Relaxed crystal structures

LiBrO4·3H2O (P63mc), relaxed in r2SCAN+rVV10:
{"group": "P6_3mc", "cell": {"a": 7.719, "c": 5.309}, "sites": [["Li", "2a", 0, 0, 0], ["H", "12d", 0.0652, 0.3301, 0.2463], ["Br", "2b", "1/3", "2/3", 0.7861], ["O", "2b", "1/3", "2/3", 0.0908], ["O", "6c", 0.1209, 0.8791, 0.2498], ["O", "6c", 0.4475, 0.5525, 0.6802]]}

LiIO4·3H2O (P63mc), relaxed in r2SCAN+rVV10:
{"group": "P6_3mc", "cell": {"a": 7.845, "c": 5.375}, "sites": [["Li", "2a", 0, 0, 0], ["H", "12d", 0.066, 0.3283, 0.251], ["I", "2b", "1/3", "2/3", 0.8116], ["O", "2b", "1/3", "2/3", 0.1412], ["O", "6c", 0.1203, 0.8797, 0.2492], ["O", "6c", 0.4562, 0.5438, 0.6975]]}

LiBrO4 (I-4), relaxed in r2SCAN+rVV10:
{"group": "I-4", "cell": {"a": 5.158, "c": 7.085}, "sites": [["Br", "2a", 0, 0, 0], ["Li", "2c", 0, 0.5, 0.25], ["O", "8g", 0.1599, 0.2047, 0.1286]]}

LiTcO4 (I-4), relaxed in r2SCAN+rVV10:
{"group": "I-4", "cell": {"a": 5.127, "c": 8.485}, "sites": [["Tc", "2a", 0, 0, 0], ["Li", "2c", 0, 0.5, 0.25], ["O", "8g", 0.14, 0.2344, 0.116]]}
